Relaxed surfaces of CuIn3Sb2Te2 (P-4m2)

Miller indices refer to the conventional cell with roughly a = 4.5 Å, c = 12.6 Å. A slab's termination, or an adsorbate's site, needn't be the most stable one. Unless it was free, the lattice is the bulk crystal's, which may come from another functional.

A (001) slab (1 Cu, 3 In, 2 Sb and 2 Te atoms), relaxed in r2SCAN with the first 3 atoms held:
8
Lattice="4.542 0 0 0 4.542 0 0 0 25.7542" pbc="T T F"
Sb 0 2.271 11.854
In 0 0 13.527
Sb 2.271 0 15.199
Cu 0 0 7.612
Te 2.271 0 8.379
In 2.271 2.271 10.238
In 2.271 2.271 16.942
Te 0 2.271 18.54

A (114) slab (5 Cu, 15 In, 10 Sb and 10 Te atoms), relaxed in r2SCAN:
40
Lattice="6.4234 0 0 0 18.0737 0 0 0 23.7891" pbc="T T F"
Sb 4.982 4.51 6.9
Sb 4.91 9.15 7.031
Te 4.744 17.801 7.279
Te 4.844 13.68 7.451
In 3.628 2.245 7.816
In 3.584 6.798 7.795
In 3.525 11.361 8.055
Cu 3.551 15.724 8.125
In 6.276 4.499 9.451
Te 1.459 15.475 9.515
Sb 1.466 2.161 9.581
Sb 1.484 6.802 9.646
In 6.237 9.098 9.55
Cu 6.191 13.454 9.633
In 6.356 17.845 9.611
Te 1.418 11.437 9.886
Te 4.709 13.285 11.797
In 3.105 15.631 11.821
In 3.102 2.188 11.895
Sb 4.735 4.504 11.855
Cu 3.092 11.225 11.895
Sb 4.735 17.946 11.934
In 3.105 6.82 11.968
Te 4.709 9.165 11.992
Te 1.418 11.013 13.903
Sb 1.484 15.649 14.143
Sb 1.466 2.216 14.208
In 6.356 4.605 14.178
Cu 6.191 8.996 14.156
In 6.237 13.353 14.239
Te 1.459 6.976 14.275
In 6.276 17.951 14.338
Cu 3.551 6.726 15.664
In 3.525 11.089 15.734
In 3.628 2.132 15.973
In 3.584 15.653 15.994
Te 4.844 8.77 16.338
Te 4.744 4.649 16.51
Sb 4.91 13.301 16.758
Sb 4.982 17.94 16.889
